Relaxed structures: F-43m CuI(111)A on R-3 Zn2SiO4(21-31)

8 cells of CuI(111)A on 1 of Zn2SiO4(21-31), with [10-1] along [1-10-1]; the film is strained by +3.6% and −1.3% in the plane and −0.7% along its normal. The learned potential PET-MAD placed the film on the substrate, for up to three pairs of terminations. DFT then relaxed up to 6 Å on each side of the interface, with the rest of the substrate held and the rest of the film rigid, and the same atoms of each slab alone.

The interface (56 Cu, 56 I, 120 O, 30 Si and 60 Zn atoms), relaxed in r2SCAN+rVV10:
322
Lattice="8.6096 0 0 0.6978 14.738 0 0 0 56" pbc="T T F"
O 7.141 8.375 6.689
O 7.817 0.298 6.771
Zn 0.173 2.161 7.025
O 1.213 3.754 6.972
O 4.536 7.956 7.056
O 1.685 13.054 7.095
Zn 6.033 0.001 7.2
O 5.34 13.546 7.235
Zn 7.267 10.04 7.258
Zn 2.918 7.164 7.386
O 7.08 3.221 7.505
O 1.406 8.215 7.52
Zn 7.737 5.022 7.702
Si 5.985 7.808 7.675
Si 0.967 14.278 7.816
Zn 2.54 11.674 7.897
O 6.977 11.639 8.024
O 3.179 5.382 8.112
O 6.326 6.253 8.091
O 1.166 0.851 8.181
Si 1.848 4.433 8.302
Si 5.53 12.406 8.331
O 4.32 11.287 8.377
O 5.834 1.226 8.716
O 0.617 5.411 8.792
O 1.19 10.537 8.767
Si 6.517 2.674 8.941
O 6.031 8.813 9.05
Si 1.399 8.905 8.956
Zn 4.874 5.455 9.131
O 8.85 13.689 9.21
Zn 8.43 11.81 9.369
O 2.215 3.345 9.462
O 5.386 3.646 9.597
Zn 4.411 9.733 9.62
O 2.852 8.619 9.691
Zn 0.981 1.905 9.787
O 5.676 13.022 9.844
O 7.785 2.652 9.98
O 8.885 8.294 9.974
Zn 5.361 0.136 10.232
Zn 8.832 6.402 10.383
Zn 3.809 2.963 10.492
Zn 7.222 9.054 10.588
O 4.868 6.451 10.838
O 7.708 10.918 10.933
O 3.837 1.081 10.968
Zn 3.158 7.333 11.104
Zn 9.055 14.152 11.131
O 1.235 0.616 11.19
O 7.311 5.6 11.284
O 1.815 5.985 11.419
O 4.378 10.481 11.501
Zn 5.048 12.319 11.54
O 6.723 0.327 11.586
Zn 7.657 3.726 11.603
Si 2.686 0.438 11.903
Si 6.092 6.483 11.925
O 3.446 3.97 12.108
O 6.654 7.997 12.13
O 3.657 13.584 12.178
Si 7.938 11.569 12.418
O 9.205 12.607 12.365
O 0.8 3.728 12.512
Si 2.067 4.767 12.459
O 6.348 2.752 12.699
O 3.352 8.339 12.747
O 6.559 12.365 12.769
Si 6.622 1.16 12.974
Si 3.913 9.853 12.953
O 2.548 1.247 13.312
Zn 4.952 3.995 13.337
Zn 2.351 12.616 13.269
O 5.649 5.825 13.358
O 8.212 10.373 13.488
O 2.724 10.751 13.63
Zn 0.921 2.216 13.749
O 8.049 0.97 13.754
Zn 6.873 8.998 13.79
O 5.447 0.521 13.903
O 2.291 5.443 13.933
O 5.16 9.877 14.004
Zn 2.771 7.289 14.276
Zn 6.183 13.375 14.379
Zn 1.185 10.063 14.587
Zn 3.899 1.411 14.69
O 4.38 3.257 15.033
O 2.209 13.561 14.962
O 1.223 8.179 15.064
Zn 5.749 6.484 15.217
O 7.231 7.731 15.212
Zn 9.105 14.44 15.176
O 4.644 12.688 15.336
O 7.766 13.065 15.478
O 1.022 2.876 15.608
Zn 1.718 4.705 15.63
O 4.122 7.454 15.655
Zn 5.017 10.822 15.697
Si 8.658 7.54 15.992
Si 3.455 13.586 16.014
O 3.319 0.361 16.219
O 0.809 11.073 16.197
O 0.322 5.948 16.267
Si 4.603 3.934 16.507
O 5.87 4.972 16.454
Si 8.039 11.869 16.548
O 6.773 10.831 16.601
O 8.626 0.704 16.837
O 3.711 9.855 16.789
O 3.224 4.73 16.858
Si 0.578 2.217 17.042
Si 3.984 8.263 17.063
Zn 7.626 4.981 17.358
O 8.52 8.349 17.401
Zn 2.315 11.098 17.426
O 3.011 12.927 17.447
O 4.877 2.738 17.577
O 7.998 3.115 17.72
O 5.411 8.072 17.843
Zn 6.893 9.319 17.839
Zn 3.538 1.363 17.88
O 2.81 7.624 17.992
O 8.263 12.546 18.023
O 1.824 2.242 18.093
Zn 8.743 14.392 18.365
Zn 2.848 5.74 18.468
Zn 6.459 2.428 18.676
Zn 1.262 8.514 18.779
O 7.483 5.926 19.052
O 1.742 10.36 19.122
O 6.497 0.544 19.153
O 3.896 0.096 19.301
Zn 5.77 6.805 19.265
Zn 3.112 13.587 19.306
O 1.309 5.053 19.425
O 4.431 5.43 19.568
O 6.994 9.979 19.698
Zn 7.691 11.808 19.719
O 1.485 14.556 19.744
Zn 1.682 3.187 19.786
Si 8.729 5.95 20.103
Si 6.021 14.643 20.081
O 6.083 3.438 20.286
O 0.681 7.464 20.308
O 6.295 13.051 20.356
O 3.233 12.075 20.544
Si 4.704 4.234 20.638
Si 1.966 11.036 20.597
O 3.438 3.196 20.69
O 0.376 2.219 20.878
O 5.989 7.807 20.926
O 0.587 11.833 20.948
Si 0.646 0.632 21.144
Si 6.563 9.314 21.127
Zn 4.991 12.063 21.428
O 5.219 0.731 21.478
Zn 7.573 3.454 21.545
O 8.289 5.287 21.543
O 2.246 9.826 21.647
O 5.373 10.213 21.796
O 2.087 0.47 21.89
Zn 3.588 1.678 21.911
Zn 0.915 8.458 21.971
O 8.09 -0.001 22.087
O 4.938 4.881 22.131
O 7.815 9.34 22.168
Zn 5.452 6.724 22.446
Zn 8.773 12.846 22.552
Zn 3.846 9.458 22.705
Zn 6.536 0.904 22.875
O 4.869 13.14 23.033
O 3.854 7.572 23.145
O 6.977 2.761 23.283
Zn 3.089 13.894 23.25
Zn 8.376 5.99 23.399
O 1.268 7.207 23.419
O 7.237 12.118 23.505
O 1.796 12.504 23.561
O 3.845 2.266 23.762
O 6.788 6.991 23.808
Zn 4.384 4.149 23.853
Zn 7.658 10.284 23.856
Si 6.06 13.057 24.139
Si 2.726 6.985 24.153
O 3.484 10.524 24.263
O 2.932 5.381 24.448
O 6.788 14.499 24.382
Si 2.116 11.335 24.641
O 8.447 4.479 24.666
O 0.832 10.322 24.706
Si 7.199 3.406 24.774
O 2.574 0.131 24.91
O 6.317 9.39 24.937
Si 3.275 1.594 25.164
Zn 1.614 4.184 25.234
O 5.842 4.251 25.183
Si 6.635 7.798 25.23
O 2.657 7.859 25.519
O 5.417 12.478 25.537
Zn 4.899 10.539 25.617
Zn 0.984 8.722 25.75
O 7.476 2.248 25.864
O 2.292 2.633 25.873
Zn 6.325 0.72 26.039
O 8.066 7.644 25.987
O 5.402 7.168 26.07
O 2.456 12.005 26.095
O 4.499 1.251 26.186
Zn 3.765 13.468 26.171
Zn 5.691 5.405 26.713
Cu 3.945 8.39 26.905
Cu 2.982 10.686 27.455
Cu 3.823 0.573 27.852
Cu 7.178 2.557 27.859
Cu 8.937 7.435 27.921
I 7.375 13.715 28.192
I 2.657 6.351 28.43
I 0.653 9.998 28.513
I 5.145 9.961 28.506
I 0.895 2.811 28.756
I 4.871 2.852 28.803
Cu 8.548 0.498 28.852
I 7.042 6.028 28.861
I 2.955 13.739 28.869
Cu 7.717 14 30.791
Cu 2.759 6.445 30.983
Cu 0.841 10.056 31.113
Cu 5.097 10.108 31.237
Cu 0.54 2.752 31.273
Cu 4.858 2.773 31.355
Cu 7.055 6.36 31.486
Cu 3.244 13.738 31.511
I 2.967 8.878 32.005
I 7.272 8.886 32.013
I 0.984 12.547 31.998
I 5.488 12.582 31.97
I 2.701 1.514 32.103
I 7.01 1.522 32.055
I 0.682 5.231 32.081
I 4.835 5.246 32.103
Cu 2.686 1.516 34.641
Cu 6.99 1.516 34.641
Cu 0.708 5.2 34.641
Cu 5.012 5.2 34.641
Cu 3.035 8.884 34.641
Cu 7.339 8.884 34.641
Cu 1.057 12.569 34.641
Cu 5.361 12.569 34.641
I 0.529 0.299 35.471
I 4.834 0.299 35.471
I 2.856 3.984 35.471
I 7.161 3.984 35.471
I 0.878 7.668 35.471
I 5.183 7.668 35.471
I 3.205 11.353 35.471
I 7.51 11.353 35.471
Cu 0.475 0.287 38.073
Cu 4.78 0.287 38.073
Cu 2.802 3.972 38.073
Cu 7.107 3.972 38.073
Cu 0.824 7.656 38.073
Cu 5.129 7.656 38.073
Cu 3.151 11.341 38.073
Cu 7.456 11.341 38.073
I 0.645 2.756 38.903
I 4.95 2.756 38.903
I 2.972 6.44 38.903
I 7.277 6.44 38.903
I 0.994 10.125 38.903
I 5.299 10.125 38.903
I 3.321 13.809 38.903
I 7.626 13.809 38.903
Cu 0.591 2.744 41.504
Cu 4.896 2.744 41.504
Cu 2.918 6.428 41.504
Cu 7.223 6.428 41.504
Cu 0.94 10.113 41.504
Cu 5.245 10.113 41.504
Cu 3.267 13.797 41.504
Cu 7.572 13.797 41.504
I 2.74 1.528 42.334
I 7.044 1.528 42.334
I 0.762 5.212 42.334
I 5.067 5.212 42.334
I 3.088 8.896 42.334
I 7.393 8.896 42.334
I 1.111 12.581 42.334
I 5.415 12.581 42.334
Cu 2.686 1.516 44.936
Cu 6.99 1.516 44.936
Cu 0.708 5.2 44.936
Cu 5.012 5.2 44.936
Cu 3.035 8.884 44.936
Cu 7.339 8.884 44.936
Cu 1.057 12.569 44.936
Cu 5.361 12.569 44.936
I 0.543 0.341 45.725
I 7.214 3.96 45.721
I 5.197 7.71 45.725
I 3.258 11.329 45.721
I 4.841 0.298 45.775
I 2.861 3.976 45.759
I 0.885 7.667 45.775
I 7.515 11.345 45.759
Cu 6.076 5.801 47.244
Cu 2.12 13.171 47.244
Cu 4.898 0.314 48.406
Cu 2.775 3.798 48.386
Cu 7.098 3.886 48.423
Cu 0.942 7.683 48.406
Cu 7.429 11.167 48.386
Cu 3.142 11.255 48.423
Cu 0.385 0.113 48.82
Cu 5.038 7.482 48.82
I 0.614 2.64 49.184
I 5.268 10.009 49.184
I 4.96 2.731 49.255
I 2.862 6.255 49.322
I 7.358 6.431 49.312
I 1.004 10.1 49.255
I 7.515 13.623 49.322
I 3.402 13.8 49.312

The strained slab of F-43m CuI(111)A alone (56 Cu and 56 I atoms), relaxed in r2SCAN+rVV10:
112
Lattice="8.6096 0 0 0.6978 14.738 0 0 0 34.56" pbc="T T F"
I 4.338 3.111 6.846
I 9.008 10.482 6.843
I 8.748 3.053 6.925
I 4.808 10.439 6.914
I 2.536 6.569 7.045
I 6.866 6.61 6.96
I 7.157 13.93 7.036
I 2.886 13.978 6.959
Cu 0.043 0.555 7.365
Cu 6.493 1.843 7.387
Cu 4.73 7.944 7.351
Cu 2.562 9.223 7.402
Cu 4.28 0.623 7.511
Cu 8.964 7.993 7.482
Cu 4.878 2.594 9.319
Cu 0.926 9.965 9.317
Cu 0.509 2.632 9.43
Cu 5.163 9.992 9.416
Cu 7.275 6.466 9.491
Cu 3.336 13.839 9.482
Cu 2.93 6.316 9.62
Cu 7.598 13.695 9.601
I 2.664 1.546 10.42
I 6.958 1.476 10.448
I 5.074 5.136 10.409
I 0.698 5.152 10.43
I 3.005 8.844 10.447
I 7.32 8.916 10.418
I 1.122 12.507 10.408
I 5.361 12.52 10.428
Cu 2.696 1.52 13.021
Cu 7.001 1.52 13.021
Cu 0.718 5.205 13.021
Cu 5.023 5.205 13.021
Cu 3.045 8.889 13.021
Cu 7.35 8.889 13.021
Cu 1.067 12.574 13.021
Cu 5.372 12.574 13.021
I 0.539 0.304 13.851
I 4.844 0.304 13.851
I 2.866 3.989 13.851
I 7.171 3.989 13.851
I 0.888 7.673 13.851
I 5.193 7.673 13.851
I 3.215 11.358 13.851
I 7.52 11.358 13.851
Cu 0.485 0.292 16.453
Cu 4.79 0.292 16.453
Cu 2.812 3.977 16.453
Cu 7.117 3.977 16.453
Cu 0.834 7.661 16.453
Cu 5.139 7.661 16.453
Cu 3.161 11.346 16.453
Cu 7.466 11.346 16.453
I 0.656 2.761 17.282
I 4.96 2.761 17.282
I 2.982 6.445 17.282
I 7.287 6.445 17.282
I 1.005 10.13 17.282
I 5.309 10.13 17.282
I 3.332 13.814 17.282
I 7.636 13.814 17.282
Cu 0.602 2.749 19.884
Cu 4.907 2.749 19.884
Cu 2.929 6.433 19.884
Cu 7.233 6.433 19.884
Cu 0.951 10.118 19.884
Cu 5.255 10.118 19.884
Cu 3.277 13.802 19.884
Cu 7.582 13.802 19.884
I 2.75 1.533 20.714
I 7.055 1.533 20.714
I 0.772 5.217 20.714
I 5.077 5.217 20.714
I 3.099 8.902 20.714
I 7.404 8.902 20.714
I 1.121 12.586 20.714
I 5.426 12.586 20.714
Cu 2.696 1.52 23.316
Cu 7.001 1.52 23.316
Cu 0.718 5.205 23.316
Cu 5.023 5.205 23.316
Cu 3.045 8.889 23.316
Cu 7.35 8.889 23.316
Cu 1.067 12.574 23.316
Cu 5.372 12.574 23.316
I 0.553 0.346 24.104
I 2.872 3.981 24.139
I 7.224 3.965 24.101
I 5.207 7.715 24.104
I 3.268 11.334 24.101
I 7.526 11.35 24.139
I 4.852 0.303 24.154
I 0.896 7.672 24.154
Cu 6.087 5.806 25.623
Cu 2.131 13.175 25.623
Cu 4.908 0.319 26.786
Cu 2.786 3.803 26.765
Cu 7.108 3.891 26.803
Cu 0.952 7.688 26.786
Cu 7.439 11.172 26.765
Cu 3.152 11.26 26.803
Cu 0.395 0.118 27.2
Cu 5.049 7.487 27.2
I 0.625 2.645 27.564
I 4.971 2.736 27.634
I 5.278 10.014 27.564
I 1.015 10.105 27.634
I 2.872 6.26 27.702
I 7.369 6.436 27.692
I 7.526 13.629 27.702
I 3.413 13.805 27.692

The interface (56 Cu, 56 I, 120 O, 30 Si and 60 Zn atoms), relaxed in r2SCAN+rVV10:
322
Lattice="8.6096 0 0 0.6978 14.738 0 0 0 57.6" pbc="T T F"
O 7.141 8.375 7.079
O 7.817 0.298 7.161
Zn 0.173 2.161 7.414
O 1.213 3.754 7.361
O 4.536 7.956 7.446
O 1.685 13.054 7.485
Zn 6.033 0.001 7.59
Zn 7.267 10.04 7.648
O 5.34 13.546 7.624
Zn 2.918 7.164 7.776
O 7.08 3.221 7.894
O 1.406 8.215 7.909
Zn 7.737 5.022 8.091
Si 5.985 7.808 8.065
Si 0.967 14.278 8.205
Zn 2.54 11.674 8.286
O 6.977 11.639 8.413
O 3.179 5.382 8.502
O 6.326 6.253 8.481
O 1.166 0.851 8.57
Si 1.848 4.433 8.691
Si 5.53 12.406 8.721
O 4.32 11.287 8.766
O 5.834 1.226 9.106
O 0.617 5.411 9.182
O 1.19 10.537 9.156
Si 6.517 2.674 9.331
Si 1.399 8.905 9.346
O 6.031 8.813 9.439
Zn 4.874 5.455 9.521
O 8.85 13.689 9.599
Zn 8.43 11.81 9.758
O 2.215 3.345 9.852
O 5.386 3.646 9.986
Zn 4.411 9.733 10.009
O 2.852 8.619 10.081
Zn 0.981 1.905 10.176
O 5.676 13.022 10.233
O 7.785 2.652 10.369
O 8.885 8.294 10.364
Zn 5.361 0.136 10.621
Zn 8.832 6.402 10.773
Zn 3.809 2.963 10.882
Zn 7.222 9.054 10.977
O 4.868 6.451 11.228
O 7.708 10.918 11.322
O 3.837 1.081 11.358
Zn 3.158 7.333 11.493
Zn 9.055 14.152 11.52
O 1.235 0.616 11.58
O 7.311 5.6 11.673
O 1.815 5.985 11.809
O 4.378 10.481 11.891
Zn 5.048 12.319 11.929
O 6.723 0.327 11.975
Zn 7.657 3.726 11.992
Si 2.686 0.438 12.292
Si 6.092 6.483 12.314
O 3.446 3.97 12.497
O 6.654 7.997 12.519
O 3.657 13.584 12.567
Si 2.067 4.767 12.849
Si 7.938 11.569 12.808
O 9.205 12.607 12.755
O 0.8 3.728 12.901
O 6.348 2.752 13.089
O 3.352 8.339 13.137
O 6.559 12.365 13.159
Si 3.913 9.853 13.342
Si 6.622 1.16 13.364
O 2.548 1.247 13.701
Zn 4.952 3.995 13.726
O 5.649 5.825 13.748
Zn 2.351 12.616 13.659
O 8.212 10.373 13.877
O 2.724 10.751 14.02
O 8.049 0.97 14.144
Zn 0.921 2.216 14.139
Zn 6.873 8.998 14.18
O 5.447 0.521 14.292
O 2.291 5.443 14.323
O 5.16 9.877 14.394
Zn 2.771 7.289 14.666
Zn 6.183 13.375 14.769
Zn 1.185 10.063 14.977
Zn 3.899 1.411 15.08
O 4.38 3.257 15.423
O 2.209 13.561 15.352
O 1.223 8.179 15.453
Zn 5.749 6.484 15.607
O 7.231 7.731 15.602
Zn 9.105 14.44 15.566
O 4.644 12.688 15.726
O 7.766 13.065 15.868
O 1.022 2.876 15.998
Zn 1.718 4.705 16.019
O 4.122 7.454 16.044
Zn 5.017 10.822 16.087
Si 8.658 7.54 16.382
Si 3.455 13.586 16.403
O 3.319 0.361 16.609
O 0.809 11.073 16.587
O 0.322 5.948 16.657
O 5.87 4.972 16.844
Si 4.603 3.934 16.897
Si 8.039 11.869 16.938
O 6.773 10.831 16.991
O 8.626 0.704 17.226
O 3.224 4.73 17.248
O 3.711 9.855 17.178
Si 0.578 2.217 17.431
Si 3.984 8.263 17.453
Zn 7.626 4.981 17.748
O 8.52 8.349 17.791
Zn 2.315 11.098 17.815
O 3.011 12.927 17.837
O 4.877 2.738 17.967
O 7.998 3.115 18.109
O 5.411 8.072 18.233
Zn 6.893 9.319 18.228
Zn 3.538 1.363 18.269
O 2.81 7.624 18.381
O 8.263 12.546 18.412
O 1.824 2.242 18.483
Zn 8.743 14.392 18.755
Zn 2.848 5.74 18.858
Zn 6.459 2.428 19.066
Zn 1.262 8.514 19.169
O 7.483 5.926 19.441
O 6.497 0.544 19.542
O 1.742 10.36 19.512
O 3.896 0.096 19.691
Zn 5.77 6.805 19.655
Zn 3.112 13.587 19.696
O 1.309 5.053 19.815
O 4.431 5.43 19.957
O 6.994 9.979 20.087
Zn 7.691 11.808 20.108
O 1.485 14.556 20.133
Zn 1.682 3.187 20.176
Si 8.729 5.95 20.492
Si 6.021 14.643 20.471
O 6.083 3.438 20.676
O 0.681 7.464 20.698
O 6.295 13.051 20.746
O 3.233 12.075 20.933
Si 4.704 4.234 21.027
Si 1.966 11.036 20.986
O 3.438 3.196 21.08
O 0.376 2.219 21.267
O 5.989 7.807 21.315
O 0.587 11.833 21.337
Si 0.642 0.626 21.541
Si 6.545 9.324 21.52
Zn 4.985 12.051 21.81
O 5.203 0.741 21.856
O 8.264 5.309 21.941
Zn 7.552 3.477 21.978
O 2.193 9.825 22.026
O 5.319 10.195 22.138
O 2.066 0.44 22.33
Zn 3.563 1.649 22.29
Zn 0.824 8.507 22.316
O 5.007 4.873 22.497
O 8.787 14.731 22.492
O 7.756 9.393 22.609
Zn 5.488 6.729 22.866
Zn 3.815 9.3 22.947
Zn 8.867 12.828 22.98
O 3.671 7.378 23.069
Zn 6.548 0.97 23.214
O 4.847 13.054 23.449
O 6.888 2.815 23.735
O 1.125 7.238 23.747
Zn 3.115 13.899 23.723
Zn 8.226 6.034 23.827
O 7.298 12.161 23.922
Zn 4.256 4.041 24.06
O 1.858 12.477 24.076
O 3.777 2.173 24.188
Si 2.653 6.834 24.214
O 2.717 5.205 24.426
O 6.663 7.063 24.356
Zn 7.747 10.313 24.355
O 3.532 10.383 24.494
Si 6.087 13.09 24.503
O 6.615 14.613 24.664
O 8.302 4.535 25.087
Si 2.249 11.225 25.063
Si 6.978 3.565 25.22
O 0.939 10.255 25.167
O 5.587 4.444 25.449
O 2.732 0.057 25.452
O 6.407 9.481 25.494
O 2.919 7.637 25.584
Si 3.344 1.558 25.654
Zn 1.485 4.189 25.662
Si 6.738 7.878 25.819
Zn 1.228 8.439 25.846
Zn 4.926 10.633 25.77
O 5.546 12.513 25.949
Zn 6.419 0.739 26.318
O 2.271 2.575 26.323
O 7.108 2.526 26.444
O 8.232 7.748 26.388
Zn 4.686 5.841 26.521
O 2.87 11.693 26.511
Zn 3.832 13.319 26.592
O 4.578 1.381 26.722
O 5.672 7.33 26.881
I 8.931 13.716 26.897
Cu 5.303 2.758 27.823
I 2.408 5.581 27.766
Cu 2.864 3.08 28.237
Cu 0.275 0.18 29.158
Cu 8.173 12.696 29.209
I 3.498 14.535 29.448
I 6.06 11.101 29.476
I 8.145 7.37 29.681
I 1.538 11.049 29.731
I 0.761 2.887 29.763
I 5.422 4.101 29.845
I 4.065 7.79 29.934
I 6.469 0.199 30.033
Cu 7.88 4.886 30.327
Cu 3.852 12.135 30.274
Cu 1.684 8.536 30.502
Cu 6.256 8.828 30.832
Cu 7.436 6.95 32.134
Cu 5.39 10.905 32.063
Cu 3.548 14.28 32.083
Cu 0.8 3.498 32.245
Cu 3.076 7.114 32.197
Cu 1.196 10.695 32.247
Cu 5.136 3.391 32.36
Cu 7.87 14.478 32.433
I 2.996 2.225 33.204
I 7.301 2.225 33.204
I 1.018 5.91 33.204
I 5.323 5.91 33.204
I 3.345 9.594 33.204
I 7.65 9.594 33.204
I 1.367 13.279 33.204
I 5.672 13.279 33.204
Cu 2.942 2.213 35.806
Cu 7.247 2.213 35.806
Cu 0.964 5.898 35.806
Cu 5.269 5.898 35.806
Cu 3.291 9.582 35.806
Cu 7.596 9.582 35.806
Cu 1.313 13.267 35.806
Cu 5.618 13.267 35.806
I 0.786 0.997 36.636
I 5.091 0.997 36.636
I 3.113 4.682 36.636
I 7.417 4.682 36.636
I 1.135 8.366 36.636
I 5.439 8.366 36.636
I 3.462 12.051 36.636
I 7.766 12.051 36.636
Cu 0.732 0.985 39.238
Cu 5.037 0.985 39.238
Cu 3.059 4.67 39.238
Cu 7.364 4.67 39.238
Cu 1.081 8.354 39.238
Cu 5.386 8.354 39.238
Cu 3.408 12.039 39.238
Cu 7.712 12.039 39.238
I 0.902 3.453 40.068
I 5.207 3.453 40.068
I 3.229 7.138 40.068
I 7.534 7.138 40.068
I 1.251 10.822 40.068
I 5.556 10.822 40.068
I 3.578 14.507 40.068
I 7.883 14.507 40.068
Cu 0.848 3.441 42.669
Cu 5.153 3.441 42.669
Cu 3.175 7.126 42.669
Cu 7.48 7.126 42.669
Cu 1.197 10.81 42.669
Cu 5.502 10.81 42.669
Cu 3.524 14.495 42.669
Cu 7.829 14.495 42.669
I 2.996 2.225 43.499
I 7.301 2.225 43.499
I 1.018 5.91 43.499
I 5.323 5.91 43.499
I 3.345 9.594 43.499
I 7.65 9.594 43.499
I 1.367 13.279 43.499
I 5.672 13.279 43.499
Cu 2.996 2.205 46.089
Cu 7.365 2.198 46.088
Cu 5.353 5.946 46.09
Cu 3.409 9.567 46.088
Cu 7.65 9.575 46.089
Cu 1.397 13.315 46.09
Cu 1.045 5.905 46.211
Cu 5.699 13.274 46.211
I 0.877 1.005 46.908
I 5.18 1.044 46.883
I 3.237 4.669 46.879
I 7.472 4.669 46.88
I 1.224 8.413 46.883
I 5.53 8.374 46.908
I 3.516 12.038 46.88
I 7.891 12.038 46.879
Cu 5.148 0.048 49.245
Cu 8.449 5.199 49.184
Cu 1.192 7.417 49.245
Cu 4.493 12.568 49.184
Cu 2.427 5.164 49.265
Cu 7.081 12.533 49.265
Cu 0.872 0.998 49.482
Cu 5.525 8.367 49.482
I 3.428 7.188 50.447
I 8.081 14.557 50.447
I 1.062 3.393 50.468
I 7.608 7.192 50.495
I 5.716 10.762 50.468
I 3.652 14.561 50.495

The strained slab of F-43m CuI(111)A alone (56 Cu and 56 I atoms), relaxed in r2SCAN+rVV10:
112
Lattice="8.6096 0 0 0.6978 14.738 0 0 0 38.4" pbc="T T F"
I 9.121 12.482 7.247
I 2.254 5.631 7.275
Cu 3.5 4.9 9.328
Cu 1.413 13.562 9.361
Cu 1.075 5.561 9.494
Cu 7.893 12.2 9.481
I 5.694 10.935 10.244
I 5.247 3.396 10.339
I 7.717 7.121 10.289
Cu 3.281 11.987 10.32
I 3.566 14.485 10.325
Cu 7.491 4.546 10.427
I 1.004 3.193 10.468
I 3.913 7.321 10.472
I 1.257 10.492 10.525
I 7.817 14.593 10.464
Cu 1.495 7.875 10.765
Cu 5.872 8.723 11.642
Cu 5.144 3.416 12.933
Cu 3.066 7.118 12.902
Cu 7.421 7.126 12.928
Cu 5.441 10.856 12.869
Cu 3.495 14.466 12.902
Cu 0.809 3.416 13.01
Cu 7.824 14.464 12.981
Cu 1.189 10.832 13.057
I 2.982 2.212 13.861
I 7.286 2.212 13.861
I 1.004 5.896 13.861
I 5.308 5.896 13.861
I 3.33 9.581 13.861
I 7.635 9.581 13.861
I 1.353 13.265 13.861
I 5.657 13.265 13.861
Cu 2.928 2.2 16.462
Cu 7.232 2.2 16.462
Cu 0.95 5.884 16.462
Cu 5.254 5.884 16.462
Cu 3.276 9.569 16.462
Cu 7.581 9.569 16.462
Cu 1.298 13.253 16.462
Cu 5.603 13.253 16.462
I 0.771 0.984 17.292
I 5.076 0.984 17.292
I 3.098 4.668 17.292
I 7.403 4.668 17.292
I 1.12 8.353 17.292
I 5.425 8.353 17.292
I 3.447 12.037 17.292
I 7.752 12.037 17.292
Cu 0.717 0.972 19.894
Cu 5.022 0.972 19.894
Cu 3.044 4.656 19.894
Cu 7.349 4.656 19.894
Cu 1.066 8.341 19.894
Cu 5.371 8.341 19.894
Cu 3.393 12.025 19.894
Cu 7.698 12.025 19.894
I 0.887 3.44 20.724
I 5.192 3.44 20.724
I 3.214 7.125 20.724
I 7.519 7.125 20.724
I 1.236 10.809 20.724
I 5.541 10.809 20.724
I 3.563 14.493 20.724
I 7.868 14.493 20.724
Cu 0.833 3.428 23.326
Cu 5.138 3.428 23.326
Cu 3.16 7.112 23.326
Cu 7.465 7.112 23.326
Cu 1.182 10.797 23.326
Cu 5.487 10.797 23.326
Cu 3.509 14.481 23.326
Cu 7.814 14.481 23.326
I 2.982 2.212 24.155
I 7.286 2.212 24.155
I 1.004 5.896 24.155
I 5.308 5.896 24.155
I 3.33 9.581 24.155
I 7.635 9.581 24.155
I 1.353 13.265 24.155
I 5.657 13.265 24.155
Cu 2.981 2.192 26.745
Cu 7.35 2.185 26.744
Cu 5.338 5.933 26.745
Cu 3.394 9.554 26.744
Cu 7.635 9.561 26.745
Cu 1.382 13.302 26.745
Cu 1.03 5.892 26.867
Cu 5.684 13.261 26.867
I 5.165 1.03 27.539
I 3.223 4.656 27.535
I 7.457 4.656 27.536
I 1.21 8.399 27.539
I 3.501 12.025 27.536
I 7.876 12.025 27.535
I 0.862 0.992 27.564
I 5.516 8.361 27.564
Cu 8.434 5.186 29.84
Cu 4.478 12.555 29.84
Cu 5.134 0.035 29.901
Cu 2.412 5.151 29.921
Cu 1.178 7.404 29.901
Cu 7.066 12.52 29.921
Cu 0.857 0.984 30.139
Cu 5.511 8.353 30.139
I 1.047 3.379 31.124
I 3.413 7.175 31.103
I 5.701 10.748 31.124
I 8.067 14.544 31.103
I 7.593 7.178 31.151
I 3.637 14.547 31.151
